Relaxed point defects in MgGeLi2Se4 (I-42m)

Each is one defect in a periodic cell, named by the atoms that it adds and removes. Nearby atoms may have rearranged, and its site needn't be the most stable one. Unless it was free, the lattice is the bulk crystal's, which may come from another functional.

Se in place of one Mg atom (Ge6Li12Mg5Se25, charge +2), loosely relaxed in r2SCAN:
48
Lattice="2.8685 -8.6054 -5.842 2.8685 8.6054 -5.842 8.6054 -2.8685 5.842" pbc="T T T"
Li 5.793 -2.867 -8.725
Li 8.559 -0.12 -8.705
Li 5.655 2.852 -8.735
Se 4.347 -4.418 -7.338
Se 7.05 -1.382 -7.204
Se 4.415 1.32 -7.25
Ge 5.747 -5.725 -5.995
Mg 8.555 -2.908 -5.768
Ge 5.729 -0.006 -5.8
Ge 11.367 0.056 -5.756
Mg 2.873 2.849 -5.844
Ge 5.817 5.654 -5.751
Se 4.346 -7.138 -4.473
Se 12.849 -4.35 -4.462
Se 6.949 -4.519 -4.379
Se 4.386 -1.357 -4.4
Se 10.111 -1.351 -4.362
Se 7.085 1.339 -4.411
Se 4.396 4.392 -4.38
Li 2.871 0.022 -2.994
Li 8.601 -5.748 -2.922
Li 5.724 -2.84 -2.914
Li 11.474 -2.802 -2.863
Li 8.582 0.012 -2.921
Li 5.751 2.848 -2.946
Se 7.256 -7.304 -1.481
Se 4.188 -4.205 -1.468
Se 9.926 -4.21 -1.485
Se 7.268 -1.52 -1.451
Se 4.212 1.497 -1.474
Se 9.98 1.549 -1.482
Se 9.835 -9.857 -1.44
Se 1.633 -1.61 -1.426
Se 7.24 4.238 -1.445
Ge 8.583 2.845 -0.141
Mg 5.729 -5.752 -0.03
Mg 11.452 -5.711 -0.021
Ge 8.601 -2.871 -0.045
Mg 5.776 0.004 0.002
Se 9.935 -7.27 1.434
Se 7.267 -4.212 1.379
Se 9.929 -1.552 1.403
Se 7.339 1.618 1.432
Se 4.225 -1.519 1.454
Li 8.617 -0.031 2.841
Li 8.587 -5.707 2.856
Li 5.745 -2.922 2.871
Se 8.602 -2.878 5.742

Se in place of one Mg atom (Ge6Li12Mg5Se25, charge -2), loosely relaxed in r2SCAN:
48
Lattice="2.8685 -8.6054 -5.842 2.8685 8.6054 -5.842 8.6054 -2.8685 5.842" pbc="T T T"
Li 8.637 -0.093 -8.803
Li 5.698 -2.953 -8.737
Se 4.437 1.319 -7.359
Se 7.059 -1.364 -7.257
Se 4.428 -4.44 -7.158
Ge 5.71 -0.004 -5.857
Mg 8.508 2.851 -5.864
Mg 8.672 -2.812 -5.827
Ge 5.795 5.646 -5.8
Ge 5.779 -5.733 -5.667
Se 7.18 -4.306 -4.364
Se 4.319 -1.241 -4.395
Se 7.022 1.333 -4.391
Se 4.377 4.317 -4.42
Se 4.531 -7.023 -4.255
Se 12.753 -4.545 -4.311
Se 10.136 -1.259 -4.349
Li 2.857 -5.722 -3.041
Li 5.663 -2.875 -2.966
Li 11.517 -2.897 -3.01
Li 8.602 -5.824 -2.947
Li 8.558 0.03 -2.897
Li 2.651 0.23 -2.785
Li 5.7 2.849 -2.835
Li 11.3 3.193 -2.736
Li 9.041 5.406 -2.578
Se 9.559 -9.568 -1.701
Se 1.797 -1.725 -1.579
Se 4.198 -4.29 -1.464
Se 9.954 -4.212 -1.543
Se 7.201 -1.529 -1.492
Se 9.881 1.581 -1.462
Se 7.123 -7.208 -1.43
Se 4.225 1.513 -1.296
Se 7.266 4.159 -1.341
Mg 11.504 0.047 -0.18
Ge 8.594 -2.881 -0.129
Mg 11.451 -5.71 -0.005
Ge 8.507 -8.434 0.058
Mg 5.69 -0.119 0.117
Ge 8.565 2.792 0.151
Se 7.255 -4.237 1.244
Se 9.987 -1.507 1.189
Se 9.846 -7.123 1.501
Se 7.293 1.333 1.527
Se 4.286 -1.767 1.568
Li 8.825 -0.305 3.093
Se 8.498 -2.716 4.513

Se in place of one Mg atom (Ge6Li12Mg5Se25, charge +1, atomic moments summing to 0.6 μB), loosely relaxed in r2SCAN:
48
Lattice="2.8685 -8.6054 -5.842 2.8685 8.6054 -5.842 8.6054 -2.8685 5.842" pbc="T T T"
Li 5.774 -2.841 -8.838
Li 8.57 -0.088 -8.749
Li 5.628 2.848 -8.739
Se 4.386 -4.373 -7.379
Se 7.048 -1.364 -7.27
Se 4.377 1.29 -7.273
Ge 5.815 -5.647 -6.027
Mg 8.612 -2.854 -5.84
Ge 5.721 -0.027 -5.837
Mg 8.592 2.842 -5.778
Ge 5.839 5.589 -5.754
Ge 11.34 0.115 -5.745
Se 4.41 -7.032 -4.555
Se 12.732 -4.456 -4.422
Se 7.038 -4.431 -4.438
Se 4.382 -1.378 -4.426
Se 10.091 -1.309 -4.357
Se 7.055 1.287 -4.394
Se 4.407 4.329 -4.385
Li 2.87 -0.014 -2.99
Li 8.576 -5.759 -2.935
Li 5.705 -2.893 -2.931
Li 11.45 -2.865 -2.935
Li 8.55 -0.017 -2.872
Li 5.774 2.84 -2.931
Li 11.467 2.914 -2.853
Li 8.669 5.715 -2.863
Se 9.898 -4.218 -1.476
Se 4.219 1.503 -1.5
Se 9.836 -9.743 -1.379
Se 7.187 -7.244 -1.448
Se 4.235 -4.302 -1.443
Se 1.732 -1.64 -1.377
Se 7.229 -1.575 -1.439
Se 9.925 1.519 -1.447
Se 7.256 4.209 -1.444
Se 0.26 0.279 -0.294
Mg 11.446 -5.727 -0.048
Ge 8.579 -2.896 -0.015
Mg 5.713 -0.051 -0.006
Mg 11.45 -0.034 -0.012
Ge 8.554 2.825 -0.04
Se 9.915 -1.566 1.419
Se 7.226 1.516 1.42
Se 9.913 -7.211 1.459
Se 7.275 -4.218 1.454
Se 4.236 -1.59 1.488
Li 8.599 -0.005 2.845

Se in place of one Mg atom (Ge6Li12Mg5Se25, charge -1, atomic moments summing to 0.6 μB), loosely relaxed in r2SCAN:
48
Lattice="2.8685 -8.6054 -5.842 2.8685 8.6054 -5.842 8.6054 -2.8685 5.842" pbc="T T T"
Li 5.73 -2.87 -8.791
Se 7.07 -1.297 -7.322
Se 4.397 1.333 -7.284
Se 4.465 -4.411 -7.233
Mg 2.905 -2.864 -5.861
Mg 8.676 -2.789 -5.931
Ge 5.734 -0.003 -5.856
Mg 8.505 2.895 -5.849
Ge 5.767 5.649 -5.789
Ge 5.826 -5.713 -5.738
Se 12.754 -4.475 -4.466
Se 7.214 -4.27 -4.445
Se 4.409 -1.329 -4.402
Se 10.137 -1.26 -4.413
Se 7.05 1.32 -4.396
Se 4.382 4.325 -4.377
Se 4.572 -6.972 -4.31
Li 5.801 -8.626 -2.986
Li 2.877 -5.779 -2.989
Li 11.516 -2.853 -3.007
Li 8.6 -5.703 -2.942
Li 5.756 -2.912 -2.934
Li 8.546 -0.035 -2.902
Li 5.691 2.803 -2.882
Li 2.87 -0.008 -2.839
Li 11.431 2.924 -2.804
Li 8.821 5.505 -2.787
Se 9.561 -9.597 -1.661
Se 7.153 -7.141 -1.453
Se 4.18 -4.248 -1.469
Se 9.992 -4.192 -1.481
Se 1.628 -1.646 -1.391
Se 7.242 -1.564 -1.404
Se 9.892 1.475 -1.433
Se 7.251 4.138 -1.445
Se 4.242 1.49 -1.345
Ge 8.62 -2.91 -0.029
Mg 11.455 -0.026 -0.005
Ge 8.542 2.79 0.024
Ge 8.486 -8.377 0.056
Mg 5.691 -0.099 0.104
Se 7.306 -4.296 1.348
Se 9.948 -1.589 1.431
Se 9.938 -7.182 1.471
Se 4.269 -1.727 1.549
Se 7.252 1.45 1.49
Li 8.698 -0.027 2.973
Se 8.11 -2.866 4.932

Li in place of one Se atom (Ge6Li13Mg6Se23, charge +1), relaxed in r2SCAN:
48
Lattice="2.8685 -8.6054 -5.842 2.8685 8.6054 -5.842 8.6054 -2.8685 5.842" pbc="T T T"
Li 5.785 -2.905 -8.814
Li 8.755 0.044 -8.562
Li 5.018 3.881 -7.839
Se 4.569 1.403 -7.428
Se 4.502 -4.373 -7.281
Se 7.132 -1.308 -7.337
Mg 8.542 -2.988 -5.86
Mg 3.028 -2.863 -5.911
Ge 11.51 -0.142 -5.882
Ge 5.84 0.032 -5.879
Mg 2.885 2.802 -5.852
Mg 8.716 2.88 -5.711
Ge 5.512 -5.915 -5.621
Se 12.867 -4.435 -4.532
Se 10.162 -1.424 -4.455
Se 4.48 -1.263 -4.462
Se 4.48 4.377 -4.484
Se 7.077 -4.438 -4.383
Se 7.131 1.34 -4.393
Li 3.098 -6.65 -4.058
Li 5.887 -2.794 -2.988
Li 8.669 -5.643 -2.937
Li 11.534 -2.909 -2.938
Li 2.99 0.021 -2.893
Li 8.672 -0.042 -2.942
Li 5.703 2.806 -2.888
Se 1.67 -1.79 -1.68
Se 9.991 -9.982 -1.545
Se 10.006 1.553 -1.455
Se 7.331 4.166 -1.469
Se 9.998 -4.179 -1.356
Se 7.351 -1.506 -1.364
Se 4.159 1.569 -1.384
Se 7.42 -7.195 -1.339
Se 4.442 -4.138 -1.349
Mg 10.81 4.825 -1.017
Mg 5.731 0.078 -0.083
Ge 2.977 -2.851 0.017
Ge 8.562 2.79 0.023
Ge 8.699 -2.811 0.063
Se 10.189 -7.513 1.338
Se 4.135 -1.361 1.405
Se 10.031 -1.506 1.501
Se 7.277 1.487 1.46
Se 7.367 -4.137 1.592
Li 8.68 -5.972 2.607
Li 5.611 -2.765 2.82
Li 8.72 0.074 2.97

Li in place of one Se atom (Ge6Li13Mg6Se23, charge +3), loosely relaxed in r2SCAN:
48
Lattice="2.8685 -8.6054 -5.842 2.8685 8.6054 -5.842 8.6054 -2.8685 5.842" pbc="T T T"
Li 5.719 -2.773 -8.834
Li 8.606 -0.109 -8.441
Li 5.545 3.062 -8.239
Se 4.44 -4.47 -7.151
Se 4.434 1.226 -7.161
Se 7.036 -1.442 -7.128
Ge 6.345 -5.324 -6.203
Li 3.061 -6.245 -5.868
Mg 8.792 -2.765 -5.772
Ge 11.463 -0.062 -5.836
Mg 2.917 2.863 -5.803
Ge 5.662 5.803 -5.829
Mg 2.979 -2.713 -5.676
Ge 5.802 -0.011 -5.686
Mg 8.645 2.894 -5.624
Se 12.767 -4.411 -4.471
Se 4.402 4.447 -4.37
Se 7.23 -4.398 -4.338
Se 10.252 -1.309 -4.279
Se 7.165 1.289 -4.28
Se 4.496 -1.313 -4.203
Li 5.918 3.009 -3.036
Li 2.845 0.01 -2.901
Li 8.703 -5.819 -2.775
Li 5.772 -2.914 -2.829
Li 11.528 -2.943 -2.844
Li 8.671 -0.027 -2.798
Se 1.523 -1.582 -1.56
Se 4.357 1.582 -1.557
Se 9.904 -9.946 -1.542
Se 7.357 -1.634 -1.379
Se 9.973 1.589 -1.381
Se 7.389 4.251 -1.392
Se 7.27 -7.225 -1.299
Se 9.987 -4.258 -1.314
Se 4.296 -4.155 -1.244
Mg 10.492 4.7 -1.1
Mg 5.802 -0.086 -0.049
Ge 8.694 -2.879 0.109
Ge 8.533 2.767 0.109
Se 10.228 -7.507 1.342
Se 4.007 -1.275 1.361
Se 10.018 -1.513 1.482
Se 7.186 1.448 1.473
Se 7.371 -4.184 1.654
Li 5.558 -2.71 2.673
Li 8.802 -5.983 2.768
Li 8.63 -0.022 2.803

Li in place of one Se atom (Ge6Li13Mg6Se23, charge -1), relaxed in r2SCAN:
48
Lattice="2.8685 -8.6054 -5.842 2.8685 8.6054 -5.842 8.6054 -2.8685 5.842" pbc="T T T"
Li 5.745 -2.871 -8.829
Li 8.329 -0.029 -8.842
Li 5.341 3.226 -7.848
Se 4.466 -4.48 -7.538
Se 7.016 -1.357 -7.296
Se 4.288 1.187 -7.166
Ge 5.613 -5.972 -5.946
Mg 3.062 -3.082 -5.904
Mg 8.704 -2.789 -5.883
Ge 5.738 -0.078 -5.778
Mg 8.604 2.776 -5.799
Se 7.055 -4.286 -4.692
Se 12.776 -4.449 -4.464
Se 4.4 4.4 -4.455
Se 4.429 -1.456 -4.394
Se 10.214 -1.383 -4.392
Se 7.088 1.247 -4.352
Li 4.925 -5.447 -3.523
Li 8.394 -5.61 -3.08
Li 5.968 -2.84 -2.952
Li 5.775 2.883 -2.968
Li 11.359 -2.994 -2.915
Li 8.666 -0.158 -2.913
Li 2.987 -0.055 -2.936
Se 6.51 -6.785 -2.065
Se 9.822 -9.861 -1.597
Se 4.331 1.479 -1.566
Se 1.524 -1.472 -1.451
Se 9.99 1.477 -1.454
Se 7.341 4.2 -1.501
Se 9.94 -4.444 -1.371
Se 7.36 -1.619 -1.299
Se 4.341 -4.041 -1.245
Mg 10.937 5.449 -0.513
Ge 8.579 2.797 -0.052
Ge 8.617 -8.334 0.027
Ge 2.836 -2.762 0.041
Mg 5.728 -0.004 -0.03
Ge 8.673 -3.052 0.057
Mg 11.376 -0.088 0.095
Se 7.228 1.54 1.405
Se 7.379 -4.417 1.521
Se 9.937 -1.669 1.508
Se 4.122 -1.42 1.487
Se 10.624 -7.6 1.577
Li 8.974 -5.985 2.777
Li 5.762 -2.877 2.779
Li 8.566 -0.038 2.846

Li in place of one Se atom (Ge6Li13Mg6Se23, charge +2, atomic moments summing to 0.6 μB), relaxed in r2SCAN:
48
Lattice="2.8685 -8.6054 -5.842 2.8685 8.6054 -5.842 8.6054 -2.8685 5.842" pbc="T T T"
Li 5.699 -2.82 -8.825
Li 8.672 -0.19 -8.39
Li 5.625 3.015 -8.269
Se 4.345 -4.382 -7.277
Se 4.437 1.233 -7.172
Se 7.045 -1.474 -7.086
Ge 6.576 -4.925 -6.537
Li 3.236 -6.158 -5.936
Mg 2.997 -2.735 -5.783
Ge 11.517 -0.1 -5.797
Mg 2.901 2.872 -5.819
Ge 5.703 5.754 -5.815
Ge 5.792 -0.022 -5.688
Mg 8.7 -2.841 -5.587
Mg 8.682 2.867 -5.647
Se 12.763 -4.419 -4.461
Se 4.419 4.402 -4.379
Se 7.11 -4.442 -4.281
Se 7.175 1.288 -4.306
Se 4.45 -1.314 -4.242
Se 10.269 -1.318 -4.239
Li 5.794 -2.866 -2.864
Li 2.831 0.03 -2.93
Li 5.828 2.853 -2.944
Li 8.652 -5.768 -2.822
Li 11.528 -2.968 -2.823
Li 8.666 -0.013 -2.792
Se 1.574 -1.625 -1.555
Se 9.967 -9.998 -1.484
Se 4.202 1.532 -1.508
Se 9.958 1.64 -1.383
Se 7.333 -7.275 -1.288
Se 4.342 -4.167 -1.258
Se 9.927 -4.229 -1.311
Se 7.306 -1.564 -1.348
Se 7.297 4.249 -1.343
Mg 10.575 4.652 -1.053
Mg 5.693 0.007 -0.069
Ge 8.643 -2.842 0.107
Ge 8.487 2.79 0.12
Se 10.277 -7.513 1.349
Se 4.042 -1.345 1.394
Se 9.985 -1.486 1.472
Se 7.153 1.456 1.474
Se 7.368 -4.196 1.662
Li 8.849 -5.978 2.743
Li 5.574 -2.75 2.755
Li 8.607 0.015 2.814

Li in place of one Ge atom (Ge5Li13Mg6Se24, charge -3), relaxed in r2SCAN:
48
Lattice="2.8685 -8.6054 -5.842 2.8685 8.6054 -5.842 8.6054 -2.8685 5.842" pbc="T T T"
Mg 5.709 -0.014 -11.499
Li 8.629 -0.099 -8.756
Li 5.834 -2.913 -8.736
Li 5.634 2.917 -8.741
Se 7.12 -1.392 -7.437
Se 4.337 1.409 -7.422
Se 4.368 -4.411 -7.284
Mg 8.49 -2.757 -5.959
Ge 5.722 -5.729 -5.853
Li 5.729 0.005 -5.856
Mg 2.988 2.768 -5.922
Mg 2.957 -2.761 -5.781
Ge 11.45 0.01 -5.846
Ge 5.754 5.701 -5.828
Mg 8.52 2.754 -5.716
Se 10.095 -1.326 -4.463
Se 4.428 -7.034 -4.351
Se 7.08 -4.4 -4.437
Se 4.436 4.356 -4.411
Se 12.753 -4.443 -4.284
Se 4.31 -1.4 -4.279
Se 7.149 1.367 -4.252
Li 5.64 -2.886 -2.966
Li 8.599 -5.739 -2.936
Li 11.434 -2.742 -2.894
Li 2.813 -0.106 -2.946
Li 8.677 0.111 -2.929
Li 5.861 2.877 -2.932
Li 8.599 5.727 -2.922
Se 7.267 -7.263 -1.454
Se 9.943 -4.208 -1.455
Se 7.323 -1.559 -1.521
Se 4.152 1.564 -1.505
Se 9.96 -9.984 -1.38
Se 4.224 -4.24 -1.391
Se 7.284 4.239 -1.359
Se 1.475 -1.518 -1.317
Se 9.994 1.559 -1.34
Mg 5.744 -0.004 -0.186
Ge 8.615 -2.87 -0.024
Ge 8.609 2.876 0.034
Se 4.283 -1.508 1.347
Se 9.932 -7.219 1.355
Se 7.276 -4.198 1.417
Se 9.928 -1.523 1.42
Se 7.217 1.483 1.387
Li 8.619 -5.734 2.929
Li 8.575 -0.024 2.918

Li in place of one Ge atom (Ge5Li13Mg6Se24, charge -2, atomic moments summing to 0.6 μB), relaxed in r2SCAN:
48
Lattice="2.8685 -8.6054 -5.842 2.8685 8.6054 -5.842 8.6054 -2.8685 5.842" pbc="T T T"
Mg 5.719 -0.01 -11.508
Li 5.764 -2.94 -8.76
Se 7.113 -1.386 -7.505
Se 4.331 1.403 -7.473
Se 4.351 -4.419 -7.29
Ge 5.722 -5.724 -5.871
Mg 8.49 -2.752 -5.945
Mg 2.996 2.761 -5.878
Mg 2.912 -2.796 -5.794
Li 5.706 0.001 -5.814
Ge 11.453 0.016 -5.84
Mg 8.586 2.808 -5.756
Ge 5.765 5.7 -5.811
Se 7.063 -4.374 -4.456
Se 4.442 -7.032 -4.362
Se 10.059 -1.288 -4.449
Se 7.168 1.362 -4.355
Se 4.48 4.326 -4.371
Se 12.749 -4.434 -4.296
Se 4.305 -1.395 -4.343
Li 8.591 -5.72 -2.96
Li 5.631 -2.86 -2.958
Li 5.79 -8.645 -2.937
Li 2.833 -5.684 -2.919
Li 11.39 -2.786 -2.923
Li 2.815 -0.132 -2.922
Li 8.653 0.139 -2.876
Li 5.884 2.82 -2.887
Li 8.613 5.73 -2.907
Se 7.288 -7.253 -1.457
Se 9.926 -4.211 -1.455
Se 7.307 -1.546 -1.509
Se 4.156 1.545 -1.503
Se 9.953 -9.985 -1.361
Se 4.228 -4.227 -1.392
Se 7.283 4.231 -1.369
Se 1.482 -1.54 -1.3
Se 10.006 1.552 -1.328
Mg 5.736 -0.005 -0.144
Ge 8.616 -2.861 -0.025
Ge 8.605 2.869 0.041
Se 9.924 -7.237 1.396
Se 7.289 -4.182 1.43
Se 4.279 -1.519 1.382
Se 9.947 -1.536 1.423
Se 7.22 1.489 1.4
Li 8.615 -5.725 2.941
Li 8.567 -0.042 2.915

Mg in place of one Se atom (Ge6Li12Mg7Se23, charge +2), loosely relaxed in r2SCAN:
48
Lattice="2.8685 -8.6054 -5.842 2.8685 8.6054 -5.842 8.6054 -2.8685 5.842" pbc="T T T"
Li 5.707 -2.777 -8.809
Li 8.597 0.013 -8.548
Li 5.616 3.027 -8.214
Se 4.472 -4.387 -7.279
Se 7.045 -1.336 -7.212
Se 4.386 1.271 -7.136
Mg 3.248 -6.17 -5.915
Mg 8.589 -2.918 -5.843
Mg 3.076 -2.764 -5.833
Ge 11.397 -0.105 -5.843
Ge 5.839 -5.954 -5.659
Ge 5.785 -0.013 -5.704
Mg 2.902 2.886 -5.727
Mg 8.643 2.886 -5.642
Se 12.761 -4.4 -4.477
Se 7.159 -4.44 -4.363
Se 10.138 -1.383 -4.372
Se 4.423 4.477 -4.356
Se 4.506 -1.361 -4.252
Se 7.129 1.319 -4.291
Li 5.887 -2.924 -2.861
Li 11.502 -2.905 -2.866
Li 5.842 2.983 -2.943
Li 8.668 -5.68 -2.835
Li 8.681 0 -2.826
Li 3.009 0.052 -2.846
Se 9.964 -9.965 -1.508
Se 1.563 -1.507 -1.513
Se 4.35 1.644 -1.494
Se 10.002 1.62 -1.366
Se 7.419 4.268 -1.431
Se 7.315 -7.203 -1.324
Se 10.001 -4.229 -1.296
Se 4.327 -4.112 -1.253
Se 7.391 -1.591 -1.337
Mg 10.486 4.595 -1.126
Mg 5.723 -0.022 -0.14
Ge 2.819 -2.784 0.036
Ge 8.723 -2.855 0.133
Ge 8.498 2.788 0.109
Se 10.237 -7.571 1.329
Se 4.074 -1.304 1.397
Se 7.134 1.477 1.44
Se 7.418 -4.234 1.65
Se 10.022 -1.519 1.566
Li 5.627 -2.764 2.632
Li 8.935 -5.941 2.794
Li 8.666 0.14 2.776

Mg in place of one Se atom (Ge6Li12Mg7Se23, charge +4), loosely relaxed in r2SCAN:
48
Lattice="2.8685 -8.6054 -5.842 2.8685 8.6054 -5.842 8.6054 -2.8685 5.842" pbc="T T T"
Li 5.703 -2.668 -8.901
Li 8.62 -0.153 -8.356
Li 5.577 3.029 -8.136
Se 4.517 -4.621 -7.069
Se 6.992 -1.477 -7.095
Se 4.408 1.206 -7.148
Ge 6.503 -5.449 -6.169
Mg 3.076 -6.414 -5.927
Mg 8.778 -2.77 -5.757
Ge 11.367 -0.031 -5.812
Mg 2.91 2.89 -5.824
Ge 5.596 5.927 -5.768
Mg 3.083 -2.756 -5.659
Ge 5.781 -0.014 -5.666
Mg 8.591 2.955 -5.635
Se 12.678 -4.381 -4.485
Se 4.351 4.505 -4.371
Se 7.285 -4.447 -4.306
Se 10.211 -1.291 -4.255
Se 7.148 1.316 -4.298
Se 4.52 -1.329 -4.149
Li 5.905 3.07 -3.094
Li 2.846 0.02 -2.944
Li 8.775 -5.859 -2.758
Li 5.789 -2.968 -2.832
Li 11.477 -2.951 -2.812
Li 8.659 0.039 -2.791
Se 9.806 -9.926 -1.581
Se 4.455 1.534 -1.637
Se 7.43 -1.707 -1.439
Se 1.454 -1.258 -1.351
Se 9.998 1.661 -1.414
Se 7.374 4.272 -1.419
Se 7.245 -7.174 -1.288
Se 10.052 -4.334 -1.262
Se 4.213 -4.03 -1.219
Mg 10.32 4.611 -1.184
Mg 5.833 -0.187 -0.142
Ge 8.736 -2.917 0.101
Ge 8.494 2.758 0.093
Se 10.296 -7.61 1.343
Se 4.03 -1.21 1.393
Se 7.13 1.413 1.386
Se 10.022 -1.501 1.463
Se 7.409 -4.224 1.645
Li 5.518 -2.798 2.561
Li 8.608 0.02 2.699
Li 9.002 -5.839 2.854

Mg in place of one Se atom (Ge6Li12Mg7Se23, charge -2, atomic moments summing to 1 μB), loosely relaxed in r2SCAN:
48
Lattice="2.8685 -8.6054 -5.842 2.8685 8.6054 -5.842 8.6054 -2.8685 5.842" pbc="T T T"
Li 5.75 -2.859 -8.815
Li 8.524 -0.399 -8.583
Li 5.401 2.667 -8.598
Se 4.323 -4.353 -7.495
Se 6.977 -1.48 -7.087
Se 4.244 1.2 -7.06
Ge 5.526 -5.964 -6.148
Mg 2.915 -2.952 -5.844
Mg 8.721 -2.86 -5.721
Ge 5.709 -0.053 -5.69
Mg 2.859 2.958 -5.694
Mg 3.043 -8.355 -5.483
Se 7.047 -4.481 -4.639
Se 12.854 -4.316 -4.353
Se 7.119 1.313 -4.363
Se 4.433 4.488 -4.398
Se 4.368 -1.425 -4.312
Se 10.163 -1.389 -4.245
Mg 5.423 -6.154 -3.463
Li 8.545 -5.732 -3.038
Li 5.806 -3.014 -3
Li 2.796 0.006 -2.968
Li 5.827 3.017 -2.994
Li 11.401 -2.985 -2.829
Li 8.647 -0.03 -2.838
Se 7.006 -7.247 -1.753
Se 4.306 -4.603 -1.787
Se 4.292 1.562 -1.724
Se 7.208 -1.581 -1.465
Se 9.861 -4.334 -1.393
Se 10.011 1.595 -1.425
Se 7.355 4.321 -1.447
Se 10.139 -9.967 -1.251
Se 1.415 -1.181 -1.302
Mg 5.72 -5.826 -0.107
Ge 2.972 -2.736 -0.133
Mg 5.705 0.11 -0.112
Ge 8.536 -2.921 -0.023
Ge 8.689 2.974 -0.007
Ge 8.638 -8.522 0.052
Se 7.271 1.602 1.329
Se 7.181 -4.258 1.389
Se 9.837 -1.539 1.395
Se 4.311 -1.297 1.48
Se 10.114 -7.194 1.608
Li 5.875 -2.688 2.949
Li 8.464 -0.007 2.875
Li 8.717 -5.556 2.997

Mg in place of one Se atom (Ge6Li12Mg7Se23, charge +3, atomic moments summing to 0.5 μB), relaxed in r2SCAN:
48
Lattice="2.8685 -8.6054 -5.842 2.8685 8.6054 -5.842 8.6054 -2.8685 5.842" pbc="T T T"
Li 5.755 -2.72 -8.88
Li 8.633 -0.079 -8.454
Li 5.618 3.018 -8.17
Se 4.47 -4.378 -7.283
Se 7.022 -1.383 -7.165
Se 4.387 1.245 -7.138
Mg 3.219 -6.183 -5.962
Ge 6.037 -5.681 -5.909
Mg 8.653 -2.853 -5.814
Mg 3.027 -2.73 -5.769
Ge 11.411 -0.111 -5.821
Mg 2.897 2.887 -5.774
Ge 5.773 -0.015 -5.689
Mg 8.637 2.875 -5.6
Se 12.745 -4.396 -4.481
Se 4.405 4.468 -4.38
Se 7.164 -4.407 -4.331
Se 10.174 -1.368 -4.318
Se 7.117 1.297 -4.262
Se 4.49 -1.355 -4.227
Li 5.875 3.035 -3.003
Li 2.942 0.037 -2.896
Li 8.657 -5.736 -2.793
Li 5.826 -2.9 -2.816
Li 11.506 -2.935 -2.847
Li 8.683 0.003 -2.808
Se 4.368 1.608 -1.55
Se 9.947 -9.978 -1.516
Se 1.566 -1.505 -1.509
Se 7.389 -1.602 -1.352
Se 9.984 1.64 -1.378
Se 7.386 4.275 -1.417
Se 7.304 -7.222 -1.282
Se 9.983 -4.248 -1.302
Se 4.333 -4.128 -1.225
Mg 10.491 4.568 -1.137
Mg 5.755 -0.061 -0.106
Ge 2.82 -2.788 0.034
Ge 8.709 -2.868 0.128
Ge 8.487 2.794 0.107
Se 10.284 -7.594 1.34
Se 4.057 -1.294 1.396
Se 7.118 1.486 1.444
Se 10.019 -1.508 1.527
Se 7.42 -4.235 1.664
Li 5.6 -2.78 2.63
Li 8.618 0.081 2.724
Li 8.939 -5.951 2.795

Mg in place of one Se atom (Ge6Li12Mg7Se23, charge +1, atomic moments summing to 0.6 μB), loosely relaxed in r2SCAN:
48
Lattice="2.8685 -8.6054 -5.842 2.8685 8.6054 -5.842 8.6054 -2.8685 5.842" pbc="T T T"
Li 5.692 -2.817 -8.796
Li 8.503 0.042 -8.618
Li 5.747 3.011 -8.225
Se 4.453 -4.407 -7.284
Se 7.03 -1.35 -7.229
Se 4.42 1.279 -7.186
Mg 3.187 -6.148 -5.885
Ge 11.347 -0.045 -5.869
Mg 8.606 -2.889 -5.839
Mg 3.079 -2.796 -5.775
Mg 2.921 2.89 -5.798
Ge 5.815 -5.944 -5.655
Ge 5.796 0 -5.726
Mg 8.647 2.889 -5.679
Se 12.754 -4.425 -4.458
Se 7.145 -4.407 -4.404
Se 4.411 4.46 -4.371
Se 10.069 -1.409 -4.337
Se 4.517 -1.327 -4.259
Se 7.121 1.342 -4.304
Li 5.892 -2.909 -2.869
Li 11.458 -2.899 -2.886
Li 3 0.067 -2.852
Li 5.821 2.974 -2.928
Li 8.597 -5.663 -2.832
Li 8.656 -0.015 -2.837
Se 10.059 -10.07 -1.532
Se 7.129 -7.131 -1.459
Se 1.581 -1.47 -1.462
Se 4.346 1.621 -1.466
Se 9.993 1.633 -1.384
Se 7.411 4.254 -1.428
Se 10.016 -4.26 -1.295
Se 7.376 -1.586 -1.31
Se 4.353 -4.071 -1.223
Mg 10.515 4.603 -1.096
Mg 5.716 -0.026 -0.084
Ge 8.732 -2.88 0.119
Ge 2.833 -2.779 0.056
Ge 8.49 2.781 0.117
Se 10.384 -7.498 1.447
Se 10.06 -1.515 1.503
Se 4.084 -1.332 1.454
Se 7.142 1.475 1.478
Se 7.445 -4.275 1.625
Li 5.699 -2.768 2.666
Li 9 -5.926 2.807
Li 8.656 0.047 2.789

Mg in place of one Se atom (Ge6Li12Mg7Se23, charge -1, atomic moments summing to 0.3 μB), loosely relaxed in r2SCAN:
48
Lattice="2.8685 -8.6054 -5.842 2.8685 8.6054 -5.842 8.6054 -2.8685 5.842" pbc="T T T"
Mg 5.884 0.192 -11.246
Li 5.76 -2.874 -8.808
Li 5.4 2.736 -8.62
Li 8.625 -0.41 -8.515
Se 4.356 -4.367 -7.458
Se 6.987 -1.464 -7.108
Se 4.272 1.227 -7.099
Ge 5.534 -5.958 -6.073
Mg 2.901 -2.933 -5.888
Mg 8.566 2.793 -5.854
Mg 8.693 -2.875 -5.734
Ge 5.7 -0.05 -5.709
Mg 2.865 2.949 -5.714
Se 7.088 -4.474 -4.555
Se 4.458 4.508 -4.436
Se 12.8 -4.369 -4.321
Se 4.353 -1.424 -4.332
Se 10.187 -1.309 -4.347
Se 7.081 1.297 -4.337
Mg 5.463 -6.141 -3.39
Li 8.601 -5.746 -2.989
Li 5.807 -2.974 -2.982
Li 2.798 0.013 -2.959
Li 5.806 3.02 -2.983
Li 11.409 -2.914 -2.864
Li 8.665 0 -2.861
Se 4.322 -4.575 -1.714
Se 4.26 1.589 -1.698
Se 7.084 -7.242 -1.582
Se 7.237 -1.553 -1.493
Se 9.888 -4.277 -1.424
Se 9.997 1.594 -1.419
Se 7.342 4.299 -1.433
Se 10.177 -10.044 -1.285
Se 1.352 -1.177 -1.316
Ge 2.894 -2.726 -0.186
Mg 5.7 0.099 -0.153
Ge 8.694 -8.627 -0.04
Ge 8.552 -2.889 -0.041
Ge 8.654 2.934 0.009
Se 7.251 1.552 1.34
Se 7.197 -4.219 1.383
Se 9.866 -1.538 1.387
Se 4.254 -1.345 1.401
Se 9.994 -7.236 1.487
Li 5.834 -2.728 2.917
Li 8.52 -0.011 2.87
Li 8.652 -5.568 2.971
